Relaxed surfaces of Cu2Mn9Al5 (P4mm)

Miller indices refer to the conventional cell with roughly a = 3.9 Å, c = 14.4 Å. A slab's termination, or an adsorbate's site, needn't be the most stable one. Unless it was free, the lattice is the bulk crystal's, which may come from another functional.

A (001) slab (10 Al, 4 Cu and 18 Mn atoms, net moment 0.3 μB), relaxed in RPBE with the first 16 atoms held:
32
Lattice="3.9076 0 0 0 3.9076 0 0 0 40.4318" pbc="T T F"
Cu 1.954 0 5.901
Cu 0 1.954 5.901
Al 0 0 7.564
Mn 1.954 1.954 7.639
Mn 1.954 0 9.342
Mn 0 1.954 9.342
Mn 0 0 11.075
Al 1.954 1.954 11.069
Mn 1.954 0 12.819
Mn 0 1.954 12.819
Al 0 0 14.578
Al 1.954 1.954 14.58
Mn 1.954 0 16.344
Mn 0 1.954 16.344
Mn 0 0 17.993
Al 1.954 1.954 18.121
Cu 1.954 0 19.807
Cu 0 1.954 19.807
Al 0 0 21.494
Mn 1.954 1.954 21.598
Mn 1.954 0 23.252
Mn 0 1.954 23.252
Mn 0 0 24.987
Al 1.954 1.954 24.982
Mn 1.954 0 26.725
Mn 0 1.954 26.725
Al 0 0 28.469
Al 1.954 1.954 28.478
Mn 1.954 0 30.237
Mn 0 1.954 30.237
Mn 0 0 31.851
Al 1.954 1.954 31.953

A (001) slab with H added as an adsorbate (40 Al, 16 Cu, 1 H and 72 Mn atoms, net moment 1.9 μB), relaxed in RPBE with the first 64 atoms held:
129
Lattice="7.8153 0 0 0 7.8153 0 0 0 40.4318" pbc="T T F"
Al 1.954 1.954 5.965
Al 5.861 1.954 5.965
Al 1.954 5.861 5.965
Al 5.861 5.861 5.965
Mn 0 0 6.068
Mn 3.908 0 6.068
Mn 0 3.908 6.068
Mn 3.908 3.908 6.068
Mn 1.954 0 7.682
Mn 5.861 0 7.682
Mn 0 1.954 7.682
Mn 3.908 1.954 7.682
Mn 1.954 3.908 7.682
Mn 5.861 3.908 7.682
Mn 0 5.861 7.682
Mn 3.908 5.861 7.682
Al 0 0 9.449
Al 3.908 0 9.449
Al 1.954 1.954 9.44
Al 5.861 1.954 9.44
Al 0 3.908 9.449
Al 3.908 3.908 9.449
Al 1.954 5.861 9.44
Al 5.861 5.861 9.44
Mn 1.954 0 11.192
Mn 5.861 0 11.192
Mn 0 1.954 11.192
Mn 3.908 1.954 11.192
Mn 1.954 3.908 11.192
Mn 5.861 3.908 11.192
Mn 0 5.861 11.192
Mn 3.908 5.861 11.192
Mn 0 0 12.936
Mn 3.908 0 12.936
Al 1.954 1.954 12.942
Al 5.861 1.954 12.942
Mn 0 3.908 12.936
Mn 3.908 3.908 12.936
Al 1.954 5.861 12.942
Al 5.861 5.861 12.942
Mn 1.954 0 14.671
Mn 5.861 0 14.671
Mn 0 1.954 14.671
Mn 3.908 1.954 14.671
Mn 1.954 3.908 14.671
Mn 5.861 3.908 14.671
Mn 0 5.861 14.671
Mn 3.908 5.861 14.671
Mn 1.954 1.954 16.327
Mn 5.861 1.954 16.327
Mn 1.954 5.861 16.327
Mn 5.861 5.861 16.327
Al 0 0 16.43
Al 3.908 0 16.43
Al 0 3.908 16.43
Al 3.908 3.908 16.43
Cu 1.954 0 18.121
Cu 5.861 0 18.121
Cu 0 1.954 18.121
Cu 3.908 1.954 18.121
Cu 1.954 3.908 18.121
Cu 5.861 3.908 18.121
Cu 0 5.861 18.121
Cu 3.908 5.861 18.121
Al 1.954 1.954 19.8
Al 5.861 1.954 19.802
Al 1.954 5.861 19.802
Al 5.861 5.861 19.802
Mn -0.001 -0.001 19.933
Mn 3.908 -0.001 19.933
Mn -0.001 3.908 19.933
Mn 3.908 3.908 19.933
Mn 1.954 0.001 21.577
Mn 5.861 0 21.58
Mn 0.001 1.954 21.577
Mn 3.907 1.954 21.577
Mn 1.954 3.907 21.577
Mn 5.861 3.907 21.58
Mn 0 5.861 21.58
Mn 3.907 5.861 21.58
Al 0.001 0.001 23.342
Al 3.907 0.001 23.342
Al 1.954 1.954 23.343
Al 5.861 1.954 23.341
Al 0.001 3.907 23.342
Al 3.907 3.907 23.342
Al 1.954 5.861 23.341
Al 5.861 5.861 23.34
Mn 5.861 -0.001 25.096
Mn 3.909 1.954 25.101
Mn 7.814 1.954 25.101
Mn 1.954 3.909 25.101
Mn 5.861 3.908 25.096
Mn -0.001 5.861 25.096
Mn 3.908 5.861 25.096
Mn 1.954 7.814 25.101
Al 1.954 1.954 26.841
Al 5.861 1.954 26.844
Mn 3.91 3.91 26.846
Mn 7.812 3.91 26.846
Al 1.954 5.861 26.844
Al 5.861 5.861 26.841
Mn 3.91 7.812 26.846
Mn 7.812 7.812 26.846
Mn 3.91 1.954 28.559
Mn 7.813 1.954 28.559
Mn 1.954 3.91 28.559
Mn 5.861 3.915 28.58
Mn 3.915 5.861 28.58
Mn 7.808 5.861 28.58
Mn 1.954 7.813 28.559
Mn 5.861 7.808 28.58
Mn 1.954 1.954 30.236
Al 0.01 0.01 30.332
Al 3.898 0.01 30.332
Mn 5.861 1.954 30.275
Al 0.01 3.898 30.332
Al 3.898 3.898 30.332
Mn 1.954 5.861 30.275
Mn 5.861 5.861 30.354
Cu 1.954 0.015 32.005
Cu 5.861 0.061 32.015
Cu 0.015 1.954 32.005
Cu 3.892 1.954 32.005
Cu 5.861 3.846 32.015
Cu 1.954 3.892 32.005
Cu 0.061 5.861 32.015
Cu 3.846 5.861 32.015
H 5.861 5.861 32.277

A (001) slab (40 Al, 16 Cu and 72 Mn atoms, net moment 1.8 μB), relaxed in RPBE with the first 64 atoms held:
128
Lattice="7.8153 0 0 0 7.8153 0 0 0 40.4318" pbc="T T F"
Al 1.954 1.954 5.965
Al 5.861 1.954 5.965
Al 1.954 5.861 5.965
Al 5.861 5.861 5.965
Mn 0 0 6.068
Mn 3.908 0 6.068
Mn 0 3.908 6.068
Mn 3.908 3.908 6.068
Mn 1.954 0 7.682
Mn 5.861 0 7.682
Mn 0 1.954 7.682
Mn 3.908 1.954 7.682
Mn 1.954 3.908 7.682
Mn 5.861 3.908 7.682
Mn 0 5.861 7.682
Mn 3.908 5.861 7.682
Al 0 0 9.449
Al 3.908 0 9.449
Al 1.954 1.954 9.44
Al 5.861 1.954 9.44
Al 0 3.908 9.449
Al 3.908 3.908 9.449
Al 1.954 5.861 9.44
Al 5.861 5.861 9.44
Mn 1.954 0 11.192
Mn 5.861 0 11.192
Mn 0 1.954 11.192
Mn 3.908 1.954 11.192
Mn 1.954 3.908 11.192
Mn 5.861 3.908 11.192
Mn 0 5.861 11.192
Mn 3.908 5.861 11.192
Mn 0 0 12.936
Mn 3.908 0 12.936
Al 1.954 1.954 12.942
Al 5.861 1.954 12.942
Mn 0 3.908 12.936
Mn 3.908 3.908 12.936
Al 1.954 5.861 12.942
Al 5.861 5.861 12.942
Mn 1.954 0 14.671
Mn 5.861 0 14.671
Mn 0 1.954 14.671
Mn 3.908 1.954 14.671
Mn 1.954 3.908 14.671
Mn 5.861 3.908 14.671
Mn 0 5.861 14.671
Mn 3.908 5.861 14.671
Mn 1.954 1.954 16.327
Mn 5.861 1.954 16.327
Mn 1.954 5.861 16.327
Mn 5.861 5.861 16.327
Al 0 0 16.43
Al 3.908 0 16.43
Al 0 3.908 16.43
Al 3.908 3.908 16.43
Cu 1.954 0 18.121
Cu 5.861 0 18.121
Cu 0 1.954 18.121
Cu 3.908 1.954 18.121
Cu 1.954 3.908 18.121
Cu 5.861 3.908 18.121
Cu 0 5.861 18.121
Cu 3.908 5.861 18.121
Al 1.954 1.954 19.801
Al 5.861 1.954 19.801
Al 1.954 5.861 19.801
Al 5.861 5.861 19.801
Mn 0 0 19.933
Mn 3.908 0 19.933
Mn 0 3.908 19.933
Mn 3.908 3.908 19.933
Mn 1.954 0 21.578
Mn 5.861 0 21.578
Mn 0 1.954 21.578
Mn 3.908 1.954 21.578
Mn 1.954 3.908 21.578
Mn 5.861 3.908 21.578
Mn 0 5.861 21.578
Mn 3.908 5.861 21.578
Al 0 0 23.343
Al 3.908 0 23.343
Al 1.954 1.954 23.342
Al 5.861 1.954 23.342
Al 0 3.908 23.343
Al 3.908 3.908 23.343
Al 1.954 5.861 23.342
Al 5.861 5.861 23.343
Mn 1.954 0 25.1
Mn 5.861 0 25.1
Mn 0 1.954 25.1
Mn 3.908 1.954 25.1
Mn 1.954 3.908 25.1
Mn 5.861 3.908 25.1
Mn 0 5.861 25.1
Mn 3.908 5.861 25.1
Mn 0 0 26.845
Mn 3.907 0 26.845
Al 1.954 1.954 26.844
Al 5.861 1.954 26.844
Mn 0 3.907 26.845
Mn 3.907 3.907 26.845
Al 1.954 5.861 26.844
Al 5.861 5.861 26.843
Mn 1.954 0 28.572
Mn 5.861 0 28.571
Mn 0 1.954 28.572
Mn 3.908 1.954 28.572
Mn 1.954 3.908 28.572
Mn 5.861 3.908 28.571
Mn 0 5.861 28.571
Mn 3.908 5.861 28.571
Al 0 0 30.344
Al 3.908 0 30.344
Mn 1.954 1.954 30.27
Mn 5.861 1.954 30.273
Al 0 3.908 30.344
Al 3.908 3.908 30.344
Mn 1.954 5.861 30.273
Mn 5.861 5.861 30.27
Cu 1.954 -0.001 32.011
Cu -0.001 1.954 32.011
Cu 3.908 1.954 32.011
Cu 1.954 3.908 32.011
Cu 5.861 3.911 32.009
Cu 3.911 5.861 32.009
Cu 7.812 5.861 32.009
Cu 5.861 7.812 32.009

A (001) slab with N added as an adsorbate (40 Al, 16 Cu, 72 Mn and 1 N atoms, net moment 1.1 μB), relaxed in RPBE with the first 64 atoms held:
129
Lattice="7.8153 0 0 0 7.8153 0 0 0 40.4318" pbc="T T F"
Cu 1.954 0 5.901
Cu 5.861 0 5.901
Cu 0 1.954 5.901
Cu 3.908 1.954 5.901
Cu 1.954 3.908 5.901
Cu 5.861 3.908 5.901
Cu 0 5.861 5.901
Cu 3.908 5.861 5.901
Al 0 0 7.564
Al 3.908 0 7.564
Mn 1.954 1.954 7.639
Mn 5.861 1.954 7.639
Al 0 3.908 7.564
Al 3.908 3.908 7.564
Mn 1.954 5.861 7.639
Mn 5.861 5.861 7.639
Mn 1.954 0 9.342
Mn 5.861 0 9.342
Mn 0 1.954 9.342
Mn 3.908 1.954 9.342
Mn 1.954 3.908 9.342
Mn 5.861 3.908 9.342
Mn 0 5.861 9.342
Mn 3.908 5.861 9.342
Mn 0 0 11.075
Mn 3.908 0 11.075
Al 1.954 1.954 11.069
Al 5.861 1.954 11.069
Mn 0 3.908 11.075
Mn 3.908 3.908 11.075
Al 1.954 5.861 11.069
Al 5.861 5.861 11.069
Mn 1.954 0 12.819
Mn 5.861 0 12.819
Mn 0 1.954 12.819
Mn 3.908 1.954 12.819
Mn 1.954 3.908 12.819
Mn 5.861 3.908 12.819
Mn 0 5.861 12.819
Mn 3.908 5.861 12.819
Al 0 0 14.578
Al 3.908 0 14.578
Al 1.954 1.954 14.58
Al 5.861 1.954 14.58
Al 0 3.908 14.578
Al 3.908 3.908 14.578
Al 1.954 5.861 14.58
Al 5.861 5.861 14.58
Mn 1.954 0 16.344
Mn 5.861 0 16.344
Mn 0 1.954 16.344
Mn 3.908 1.954 16.344
Mn 1.954 3.908 16.344
Mn 5.861 3.908 16.344
Mn 0 5.861 16.344
Mn 3.908 5.861 16.344
Mn 0 0 17.993
Mn 3.908 0 17.993
Mn 0 3.908 17.993
Mn 3.908 3.908 17.993
Al 1.954 1.954 18.121
Al 5.861 1.954 18.121
Al 1.954 5.861 18.121
Al 5.861 5.861 18.121
Cu 1.954 0 19.805
Cu 5.862 0 19.805
Cu 0 1.954 19.807
Cu 3.908 1.954 19.805
Cu 1.954 3.907 19.805
Cu 5.862 3.907 19.805
Cu 0 5.861 19.805
Cu 3.908 5.861 19.805
Al 3.908 0 21.492
Al 0 3.908 21.492
Al 3.908 3.907 21.492
Al 0 7.814 21.492
Mn 1.954 1.954 21.597
Mn 5.861 1.954 21.597
Mn 1.954 5.861 21.596
Mn 5.861 5.861 21.596
Mn 0 1.954 23.247
Mn 1.954 -0.001 23.25
Mn 5.862 -0.001 23.25
Mn 3.908 1.954 23.251
Mn 1.954 3.908 23.25
Mn 5.862 3.908 23.25
Mn 0 5.861 23.251
Mn 3.908 5.861 23.251
Mn 0 0 24.988
Mn 3.908 0 24.983
Al 1.949 1.954 24.977
Al 5.867 1.954 24.977
Mn 0 3.908 24.988
Mn 3.908 3.908 24.983
Al 1.95 5.861 24.98
Al 5.865 5.861 24.98
Mn 1.954 0 26.726
Mn 5.861 0 26.726
Mn 0 1.954 26.744
Mn 3.908 1.954 26.702
Mn 1.954 3.908 26.726
Mn 5.861 3.908 26.726
Mn 0 5.861 26.737
Mn 3.908 5.861 26.721
Al 0 0 28.478
Al 3.908 0.005 28.469
Al 1.961 1.954 28.479
Al 5.854 1.954 28.479
Al 0 3.907 28.478
Al 3.908 3.903 28.469
Al 1.96 5.861 28.48
Al 5.856 5.861 28.48
Mn 0 1.954 30.214
Mn 1.958 3.91 30.237
Mn 5.857 3.91 30.237
Mn 0 5.861 30.226
Mn 3.908 5.861 30.249
Mn 1.958 7.813 30.237
Mn 5.857 7.813 30.237
Mn 3.908 1.954 30.256
Mn 3.908 0.002 31.879
Mn 0 3.938 31.888
Mn 3.908 3.906 31.879
Mn 0 7.785 31.888
Al 1.946 1.954 32.012
Al 5.869 1.954 32.012
Al 1.95 5.861 31.953
Al 5.866 5.861 31.953
N 0 1.954 32.273
